Relaxed structures from a DFT study of F on O's site in amorphous In-Ga-Zn oxide (In:Ga:Zn = 3:2:1)

They can include metastable forms and reference structures, such as a clean host or a free molecule. Learned potentials proposed many of the starting structures, and made any amorphous part.

A periodic cell (FGa24In36O101Zn12, charge +1), relaxed in r2SCAN:
174
Lattice="12.9878 0 0 0 12.9878 0 0 0 12.9878" pbc="T T T"
O 10.202 11.468 0.129
In 0.416 4.508 0.262
O 0.637 11.966 0.261
O 8.987 9.194 0.41
Ga 10.274 0.299 0.538
O 0.733 2.482 0.795
O 12.34 9.531 0.799
In 2.692 11.934 0.772
O 2.843 5.729 0.94
Ga 0.441 8.106 1.016
O 5.475 0.608 1.115
Ga 4.207 4.434 1.073
In 7.396 1.476 1.214
O 7.519 3.595 1.44
O 5.592 5.572 1.433
O 10.61 6.85 1.365
O 6.576 8.097 1.369
O 11.626 4.058 1.535
O 0.144 6.29 1.527
In 8.624 7.492 1.606
In 5.937 10.134 1.572
Ga 12.487 11.245 1.63
O 9.532 1.505 1.807
Zn 9.339 10.483 1.829
O 3.952 10.808 1.952
O 11.65 12.97 2.009
O 7.616 11.289 2.114
In 11.862 2.125 2.215
In 2.074 2.446 2.355
Ga 11.533 5.663 2.409
O 1.591 8.354 2.423
O 4.049 3.191 2.476
O 2.771 0.428 2.559
In 1.964 6.345 2.832
O 10.928 10.624 2.852
Ga 7.32 4.452 3.039
In 5.599 7.129 3.016
O 0.831 10.977 2.953
In 4.82 0.686 3.069
O 1.519 4.334 3.136
O 7.652 6.255 3.163
O 6.939 1.236 3.528
O 8.884 8.457 3.477
O 0.502 1.71 3.577
O 5.361 9.265 3.587
Zn 9.115 1.723 3.689
Ga 3.872 10.506 3.784
Zn 10.875 12.315 3.815
O 3.858 6.368 3.888
Ga 0.909 9.343 3.932
In 7.447 12.022 4.045
In 1.314 12.737 4.04
O 8.529 3.549 4.137
Zn 4.069 4.357 4.096
O 12.38 8.208 4.093
O 10.972 2.511 4.209
O 11.06 5.552 4.191
O 5.372 11.876 4.156
O 5.989 4.33 4.372
In 10.605 9.152 4.351
O 2.724 9.171 4.628
O 9.215 12.957 4.557
Ga 8.24 7.226 4.792
Ga 10.138 4.068 4.879
Zn 1.181 4.408 5.021
O 1.247 6.387 5.043
O 2.986 11.761 4.953
O 12.385 12.644 5.001
O 4.645 1.385 5.089
O 6.393 7.561 5.29
Ga 6.109 9.407 5.341
In 6.557 2.494 5.365
Zn 12.319 6.779 5.392
O 7.611 10.426 5.433
In 12.42 1.76 5.582
O 2.975 3.715 5.601
In 2.991 7.313 5.731
O 0.481 10.124 5.746
O 10.567 10.711 5.729
O 1.533 0.982 5.922
Ga 3.109 1.907 5.898
O 8.179 5.708 5.942
O 9.44 8.052 6.052
Zn 4.727 12.283 6.103
O 0.002 3.687 6.29
Ga 12.186 11.306 6.313
Zn 9.173 0.258 6.502
O 8.192 1.949 6.538
In 6.149 5.644 6.484
O 4.878 10.164 6.481
In 2.368 10.45 6.525
O 10.247 3.892 6.744
O 10.92 0.974 6.893
O 4.113 6.001 6.86
O 5.738 3.555 7.048
In 9.032 9.911 6.994
O 11.505 6.359 7.09
O 5.904 0.049 7.448
Ga 11.863 4.589 7.412
O 2.686 8.588 7.371
In 9.401 6.308 7.523
In 3.664 4.134 7.677
O 3.339 1.904 7.753
O 8.795 11.903 7.847
Ga 8.852 3.013 7.871
O 3.057 11.947 7.865
O 12.86 12.055 7.88
In 1.65 0.463 8.021
Zn 4.497 9.541 8.246
O 0.076 1.791 8.382
O 7.37 9.586 8.402
O 10.673 10.044 8.45
Ga 11.562 0.702 8.532
In 5.326 1.69 8.646
O 6.2 6.191 8.63
O 8.605 4.649 8.653
In 6.766 11.653 8.724
O 2.074 4.171 9.08
Zn 1.819 8.41 9.087
O 7.364 2.33 9.207
O 12.137 4.442 9.223
O 9.377 7.558 9.175
F 10.203 2.131 9.272
Ga 0.546 3.24 9.387
O 0.209 7.444 9.42
O 4.756 3.639 9.534
In 11.372 8.405 9.531
Ga 9.723 11.395 9.468
O 1.582 10.291 9.639
In 6.773 4.403 9.654
O 3.908 8.4 9.701
O 5.041 10.833 9.676
Ga 12.963 11.398 9.709
Ga 5.117 7.035 9.805
Ga 8.032 8.625 9.852
O 11.182 12.507 9.87
In 3.216 11.979 10.166
O 1.162 12.867 10.197
O 4.609 0.636 10.333
O 8.066 12.359 10.298
Zn 12.96 5.91 10.504
O 9.104 9.994 10.719
O 6.511 8.018 10.818
In 3.204 4.258 10.865
O 12.274 10.078 10.854
In 8.051 1.413 10.97
O 0.235 2.738 11.116
O 4.089 6.124 11.083
In 11.103 3.066 11.393
In 4.789 9.589 11.432
O 11.006 7.655 11.524
O 6.565 5.036 11.616
Zn 1.257 9.819 11.586
O 9.073 3.205 11.651
O 1.509 5.382 11.661
O 11.666 5.044 11.928
O 3.061 10.762 11.937
In 0.654 0.899 12.192
O 6.632 2.296 12.231
In 8.135 11.237 12.241
In 4.681 1.452 12.3
In 10.809 9.57 12.346
Ga 2.867 6.895 12.414
O 1.427 8.078 12.43
O 2.771 0.612 12.519
O 11.452 1.316 12.515
O 3.809 3.366 12.618
Ga 10.407 6.271 12.553
O 6.196 10.65 12.564
Ga 7.81 4.171 12.676
In 6.078 6.8 12.681
O 8.461 0.307 12.755
O 4.342 8.046 12.795
O 8.608 5.947 12.939

A periodic cell (FGa24In36O101Zn12, charge +1), relaxed in HSE06:
174
Lattice="12.9878 0 0 0 12.9878 0 0 0 12.9878" pbc="T T T"
O 10.126 11.456 0.145
In 0.67 4.598 0.252
O 9.028 9.128 0.428
O 0.653 12.042 0.357
Ga 10.22 0.248 0.631
O 0.85 2.577 0.788
O 12.364 9.555 0.788
In 2.71 11.941 0.775
O 2.746 5.684 0.887
Ga 4.184 4.445 1.036
Ga 0.43 8.102 1.031
O 5.486 0.654 1.117
In 7.385 1.513 1.177
O 11.554 3.926 1.343
O 7.478 3.632 1.439
O 5.509 5.637 1.357
O 10.611 6.81 1.37
O 6.58 8.092 1.351
O 0.135 6.256 1.509
In 8.624 7.454 1.615
In 5.948 10.116 1.565
Ga 12.495 11.239 1.681
O 9.423 1.446 1.828
Zn 9.32 10.42 1.836
O 3.97 10.815 1.947
O 7.609 11.254 2.128
O 11.587 12.908 2.096
In 11.939 2.042 2.173
Ga 11.529 5.532 2.286
In 2.117 2.438 2.384
O 1.558 8.31 2.45
O 4.036 3.249 2.457
O 2.811 0.426 2.588
In 1.95 6.322 2.851
O 10.908 10.565 2.869
In 5.588 7.122 2.979
O 0.842 10.948 2.981
In 4.852 0.634 3.074
O 1.452 4.324 3.098
Ga 7.365 4.428 3.078
O 7.6 6.247 3.158
O 0.539 1.657 3.538
O 8.896 8.4 3.485
O 6.924 1.223 3.569
O 5.357 9.246 3.572
Zn 9.106 1.693 3.705
Ga 3.874 10.484 3.774
O 3.859 6.357 3.858
Zn 10.861 12.234 3.888
Ga 0.906 9.328 3.97
In 7.455 12.007 4.038
In 1.345 12.706 4.043
O 11.015 2.438 4.138
O 8.606 3.552 4.115
Zn 4.109 4.36 4.106
O 11.164 5.432 4.083
O 12.377 8.223 4.134
O 5.389 11.846 4.156
O 6.02 4.277 4.375
In 10.591 9.123 4.379
O 2.731 9.151 4.624
O 9.2 12.931 4.577
Ga 10.231 4.003 4.836
Ga 8.193 7.236 4.807
O 3.002 11.736 4.949
Zn 1.19 4.379 5.001
O 1.274 6.362 5.036
O 12.429 12.6 4.993
O 4.631 1.342 5.087
Zn 12.325 6.717 5.318
O 6.357 7.564 5.297
Ga 6.098 9.408 5.329
In 6.518 2.451 5.385
O 7.608 10.411 5.418
In 12.428 1.708 5.542
O 2.974 3.678 5.568
In 2.996 7.306 5.727
O 10.597 10.692 5.742
O 0.509 10.119 5.783
O 1.528 0.969 5.926
Ga 3.108 1.879 5.896
O 8.146 5.737 5.953
O 9.405 8.073 6.06
Zn 4.752 12.278 6.096
O 12.958 3.64 6.219
Ga 12.209 11.304 6.34
Zn 9.172 0.28 6.512
O 8.162 1.949 6.536
In 6.135 5.63 6.498
O 4.882 10.175 6.477
In 2.39 10.457 6.53
O 10.261 3.843 6.698
O 10.972 0.888 6.844
O 4.086 5.954 6.823
O 5.703 3.549 7.025
O 11.468 6.309 6.99
In 9.023 9.934 6.991
Ga 11.871 4.561 7.366
O 2.713 8.592 7.358
O 5.884 0.058 7.477
In 9.402 6.327 7.506
O 3.342 1.885 7.74
In 3.628 4.102 7.663
Ga 8.849 3.029 7.836
O 8.78 11.912 7.841
O 3.01 11.958 7.884
O 12.876 12.052 7.906
In 1.618 0.492 8.033
Zn 4.519 9.561 8.254
O 0.045 1.799 8.45
O 7.365 9.618 8.407
Ga 11.511 0.754 8.537
O 10.646 10.076 8.458
O 8.579 4.668 8.594
O 6.173 6.207 8.613
In 5.313 1.699 8.669
In 6.768 11.674 8.73
Zn 1.789 8.456 9.041
F 10.042 2.062 9.086
O 2.068 4.036 9.109
O 12.208 4.531 9.148
O 9.375 7.589 9.148
O 7.323 2.37 9.229
O 0.171 7.514 9.396
Ga 0.461 3.239 9.494
O 4.763 3.669 9.494
In 11.35 8.466 9.537
Ga 9.71 11.43 9.462
In 6.769 4.431 9.627
O 3.921 8.423 9.704
O 1.573 10.311 9.664
O 5.042 10.861 9.684
Ga 12.96 11.443 9.729
Ga 5.131 7.067 9.803
Ga 8.04 8.655 9.846
O 11.158 12.548 9.868
In 3.205 11.984 10.148
O 1.168 12.891 10.236
O 4.559 0.662 10.34
O 8.051 12.409 10.278
Zn 12.948 5.94 10.441
O 9.079 10.038 10.721
In 3.244 4.284 10.816
O 6.52 8.036 10.807
In 8.097 1.473 10.95
O 12.261 10.137 10.872
O 4.134 6.137 11.086
O 0.13 2.75 11.218
In 4.78 9.618 11.428
O 10.966 7.736 11.499
O 6.613 5.07 11.584
O 1.562 5.444 11.553
Zn 1.25 9.812 11.581
O 9.133 3.205 11.756
O 3.059 10.79 11.935
O 11.749 5.182 11.957
In 11.15 3.189 12.083
In 0.713 0.934 12.227
O 6.643 2.309 12.21
In 8.109 11.297 12.203
In 4.69 1.473 12.291
Ga 2.87 6.915 12.375
In 10.805 9.613 12.362
Ga 10.419 6.354 12.532
O 1.423 8.085 12.452
O 2.796 0.639 12.577
O 3.824 3.391 12.569
In 6.069 6.824 12.647
O 6.21 10.64 12.565
O 8.473 0.339 12.712
Ga 7.816 4.202 12.679
O 11.528 1.31 12.829
O 4.33 8.066 12.769
O 8.637 5.956 12.932

A periodic cell (FGa24In36O101Zn12, charge -1), relaxed in r2SCAN:
174
Lattice="12.9878 0 0 0 12.9878 0 0 0 12.9878" pbc="T T T"
O 10.25 11.473 0.115
O 0.7 11.75 0.13
In 0.317 4.5 0.244
O 8.999 9.211 0.416
Ga 10.382 0.323 0.478
O 0.723 2.525 0.811
O 12.29 9.471 0.821
In 2.708 11.922 0.868
O 2.924 5.807 0.969
Ga 0.449 8.082 0.995
Ga 4.234 4.464 1.083
O 5.504 0.58 1.158
In 7.441 1.433 1.192
O 10.612 6.803 1.334
O 7.568 3.556 1.422
O 6.59 8.113 1.4
O 5.659 5.555 1.48
O 0.159 6.282 1.539
O 11.625 4.077 1.63
In 8.65 7.495 1.593
In 5.968 10.164 1.621
Ga 12.51 11.211 1.585
O 9.598 1.442 1.824
Zn 9.348 10.524 1.817
O 3.99 10.831 2.048
O 11.757 12.958 1.961
In 11.883 2.13 2.247
O 7.638 11.32 2.193
In 2.096 2.453 2.341
O 1.6 8.364 2.402
O 4.067 3.197 2.474
Ga 11.543 5.7 2.457
O 2.785 0.43 2.631
In 1.997 6.366 2.834
O 10.945 10.649 2.841
O 0.876 10.997 2.898
Ga 7.324 4.453 2.998
In 5.624 7.129 3.048
In 4.838 0.67 3.111
O 1.609 4.352 3.174
O 7.7 6.251 3.154
O 6.955 1.233 3.547
O 8.935 8.448 3.466
O 0.523 1.736 3.593
O 5.37 9.269 3.624
Zn 9.107 1.733 3.699
Zn 10.883 12.356 3.763
O 3.869 6.401 3.913
Ga 0.891 9.337 3.886
Ga 3.874 10.501 3.884
O 12.355 8.143 3.995
O 8.554 3.571 4.106
Zn 4.048 4.378 4.091
In 7.457 12.065 4.128
In 1.304 12.748 4.055
O 11.04 5.56 4.23
O 10.976 2.475 4.277
O 5.988 4.343 4.323
In 10.643 9.177 4.344
O 5.364 11.893 4.261
O 2.685 9.179 4.646
O 9.256 12.986 4.603
Ga 8.298 7.206 4.774
Ga 10.146 4.05 4.91
Zn 1.189 4.437 5.038
O 2.931 11.733 5.041
O 12.369 12.658 4.995
O 4.615 1.45 5.09
O 1.236 6.419 5.064
O 6.451 7.558 5.272
In 6.496 2.529 5.354
Zn 12.3 6.791 5.397
Ga 6.137 9.396 5.361
O 7.636 10.412 5.424
O 2.98 3.761 5.638
O 0.338 10.088 5.594
In 12.417 1.736 5.684
O 10.53 10.733 5.711
In 2.946 7.396 5.776
O 1.534 0.977 5.937
Ga 3.085 1.947 5.926
O 8.187 5.701 5.947
O 9.471 8.036 6.045
O 12.939 3.716 6.241
Zn 4.639 12.205 6.222
Ga 12.129 11.339 6.325
O 8.142 1.931 6.47
In 6.149 5.712 6.494
O 4.914 10.12 6.502
Zn 9.316 0.324 6.57
In 2.085 10.524 6.62
O 10.212 3.874 6.793
O 4.122 6.117 6.848
O 5.731 3.666 7.029
In 9.032 9.893 6.977
O 11.108 0.821 7.105
O 11.488 6.356 7.102
Ga 11.86 4.588 7.424
O 2.575 8.692 7.43
O 5.834 0.056 7.505
In 9.391 6.283 7.539
In 3.669 4.24 7.688
O 3.273 1.942 7.78
Ga 8.615 3.041 7.822
O 0.242 11.672 7.78
O 8.785 11.895 7.818
O 3.096 11.933 7.892
In 1.632 0.435 8.048
Zn 4.394 9.564 8.242
O 0.161 1.856 8.34
O 7.388 9.566 8.384
O 10.677 10.021 8.395
In 5.164 1.652 8.738
O 8.479 4.65 8.653
O 6.123 6.207 8.666
In 6.778 11.635 8.694
Ga 11.435 1.175 8.916
O 2.039 4.499 8.942
F 9.461 1.716 8.957
O 7.104 2.376 9.222
O 12.234 4.458 9.215
O 9.37 7.541 9.186
Zn 1.822 8.459 9.242
Ga 0.708 3.295 9.319
O 0.204 7.468 9.396
Ga 9.774 11.408 9.398
In 11.367 8.405 9.528
O 4.612 3.636 9.563
In 6.62 4.407 9.683
O 3.875 8.427 9.737
O 5.069 10.818 9.678
Ga 12.96 11.393 9.69
O 11.277 12.469 9.731
Ga 8.023 8.621 9.848
Ga 5.041 7.034 9.855
O 1.627 10.318 9.858
In 3.209 11.919 10.182
O 1.155 12.876 10.197
O 8.057 12.362 10.275
O 4.488 0.621 10.43
Zn 12.976 5.924 10.475
O 9.12 9.998 10.686
O 6.505 8.021 10.828
O 12.204 10.066 10.812
In 7.997 1.431 10.901
In 2.996 4.193 10.899
O 1.19 2.823 11.022
In 11.045 2.939 11.057
O 4.002 6.082 11.073
O 11.02 7.583 11.525
In 4.848 9.615 11.46
O 9.023 3.201 11.591
O 6.52 5.028 11.656
O 1.44 5.521 11.75
Zn 1.224 10.065 11.833
O 11.625 4.895 11.888
O 3.212 10.848 12.035
In 0.764 0.996 12.125
O 6.609 2.237 12.246
In 8.185 11.276 12.199
In 10.801 9.527 12.325
In 4.645 1.471 12.375
Ga 2.852 6.922 12.403
O 11.613 1.365 12.514
Ga 10.415 6.173 12.531
O 1.474 8.198 12.45
O 3.85 3.413 12.637
O 6.274 10.652 12.607
O 8.554 0.347 12.701
Ga 7.812 4.153 12.655
In 6.092 6.801 12.711
O 2.748 0.679 12.759
O 4.375 8.042 12.772
O 8.598 5.94 12.919

A periodic cell (FGa24In36O101Zn12, charge -1), relaxed in HSE06:
174
Lattice="12.9878 0 0 0 12.9878 0 0 0 12.9878" pbc="T T T"
O 10.197 11.475 0.104
In 0.305 4.496 0.219
O 0.734 11.719 0.171
O 9.029 9.173 0.442
Ga 10.371 0.319 0.477
O 0.751 2.54 0.802
O 12.284 9.467 0.836
In 2.736 11.936 0.863
O 2.909 5.819 0.961
Ga 0.445 8.076 1.008
Ga 4.219 4.481 1.062
O 5.511 0.622 1.169
In 7.443 1.456 1.171
O 10.59 6.743 1.341
O 7.563 3.57 1.412
O 5.635 5.582 1.436
O 6.596 8.111 1.401
O 0.149 6.27 1.523
O 11.639 4.033 1.613
In 8.652 7.477 1.607
In 5.984 10.152 1.619
Ga 12.527 11.198 1.611
O 9.568 1.409 1.823
Zn 9.342 10.523 1.801
O 4.01 10.84 2.039
O 11.746 12.94 1.959
In 11.91 2.1 2.233
O 7.631 11.3 2.209
In 2.096 2.456 2.347
Ga 11.555 5.652 2.435
O 1.572 8.333 2.433
O 4.035 3.233 2.453
O 2.806 0.435 2.643
In 1.992 6.34 2.829
O 10.927 10.647 2.851
O 0.863 10.988 2.941
Ga 7.359 4.437 3.011
In 5.619 7.118 3.025
In 4.854 0.651 3.118
O 1.573 4.346 3.174
O 7.667 6.248 3.159
O 8.942 8.409 3.478
O 6.956 1.226 3.571
O 0.537 1.701 3.573
O 5.371 9.263 3.612
Zn 9.102 1.723 3.698
Zn 10.898 12.346 3.786
O 3.873 6.392 3.889
Ga 0.895 9.329 3.912
Ga 3.885 10.496 3.871
O 12.346 8.175 4.045
O 8.621 3.587 4.077
Zn 4.071 4.376 4.091
In 7.471 12.064 4.122
In 1.321 12.742 4.061
O 11.103 5.52 4.212
O 11.006 2.432 4.258
O 6.009 4.283 4.295
In 10.622 9.178 4.342
O 5.383 11.886 4.258
O 2.704 9.172 4.641
O 9.259 12.976 4.615
Ga 8.266 7.211 4.789
Ga 10.212 4.019 4.883
O 2.95 11.727 5.03
O 12.388 12.643 5.017
O 4.61 1.43 5.093
Zn 1.202 4.435 5.05
O 1.248 6.417 5.069
O 6.43 7.568 5.278
Ga 6.136 9.405 5.347
In 6.467 2.514 5.37
Zn 12.309 6.781 5.392
O 7.637 10.414 5.419
O 2.987 3.741 5.631
O 0.391 10.083 5.631
In 12.426 1.717 5.686
O 10.562 10.706 5.73
In 2.949 7.391 5.766
O 1.538 0.971 5.937
Ga 3.089 1.936 5.936
O 8.155 5.726 5.97
O 9.44 8.047 6.057
O 12.919 3.702 6.223
Zn 4.673 12.205 6.211
Ga 12.164 11.309 6.333
O 8.121 1.947 6.464
In 6.142 5.733 6.527
O 4.918 10.125 6.497
Zn 9.318 0.344 6.579
In 2.145 10.514 6.604
O 10.211 3.873 6.766
O 4.111 6.099 6.816
O 5.715 3.69 7.009
In 9.031 9.906 6.977
O 11.096 0.885 7.114
O 11.466 6.337 7.084
Ga 11.852 4.579 7.411
O 2.597 8.687 7.422
O 5.818 0.054 7.537
In 9.385 6.308 7.535
In 3.672 4.234 7.679
O 3.276 1.923 7.782
Ga 8.64 3.075 7.778
O 0.221 11.684 7.807
O 8.788 11.899 7.819
O 3.075 11.92 7.908
In 1.621 0.416 8.046
Zn 4.421 9.574 8.251
O 0.176 1.839 8.354
O 7.393 9.589 8.389
O 10.653 10.012 8.411
O 8.455 4.664 8.62
O 6.083 6.203 8.675
In 6.786 11.646 8.701
In 5.141 1.642 8.771
Ga 11.434 1.196 8.928
F 9.444 1.77 8.944
O 2.046 4.481 8.926
O 7.067 2.38 9.233
O 12.255 4.463 9.188
O 9.365 7.548 9.188
Zn 1.812 8.484 9.222
Ga 0.709 3.288 9.314
O 0.181 7.497 9.397
Ga 9.777 11.41 9.394
O 4.598 3.64 9.551
In 11.352 8.422 9.555
In 6.605 4.404 9.664
O 3.888 8.445 9.739
O 5.077 10.836 9.687
Ga 12.95 11.405 9.71
O 11.263 12.483 9.727
Ga 8.026 8.638 9.846
Ga 5.035 7.043 9.88
O 1.612 10.324 9.891
In 3.203 11.915 10.186
O 1.156 12.875 10.219
O 8.04 12.392 10.266
Zn 0.001 5.921 10.44
O 4.457 0.626 10.452
O 9.099 10.022 10.691
O 6.512 8.027 10.821
O 12.172 10.083 10.822
In 7.979 1.458 10.892
In 2.989 4.204 10.885
O 1.199 2.828 11.013
In 11.029 2.922 11.076
O 3.969 6.089 11.061
O 10.998 7.596 11.535
In 4.861 9.629 11.457
O 9.012 3.205 11.597
O 6.528 5.048 11.625
O 1.424 5.517 11.74
O 11.602 4.885 11.884
Zn 1.239 10.074 11.86
O 3.24 10.866 12.036
In 0.782 1.025 12.12
O 6.597 2.244 12.245
In 8.173 11.318 12.169
In 10.793 9.532 12.343
In 4.636 1.491 12.384
Ga 2.857 6.931 12.405
O 11.629 1.358 12.543
Ga 10.4 6.173 12.524
O 1.485 8.206 12.479
O 3.855 3.431 12.611
Ga 7.798 4.168 12.645
O 6.299 10.637 12.612
O 8.549 0.372 12.677
In 6.116 6.814 12.703
O 4.396 8.041 12.738
O 2.747 0.692 12.779
O 8.58 5.953 12.911
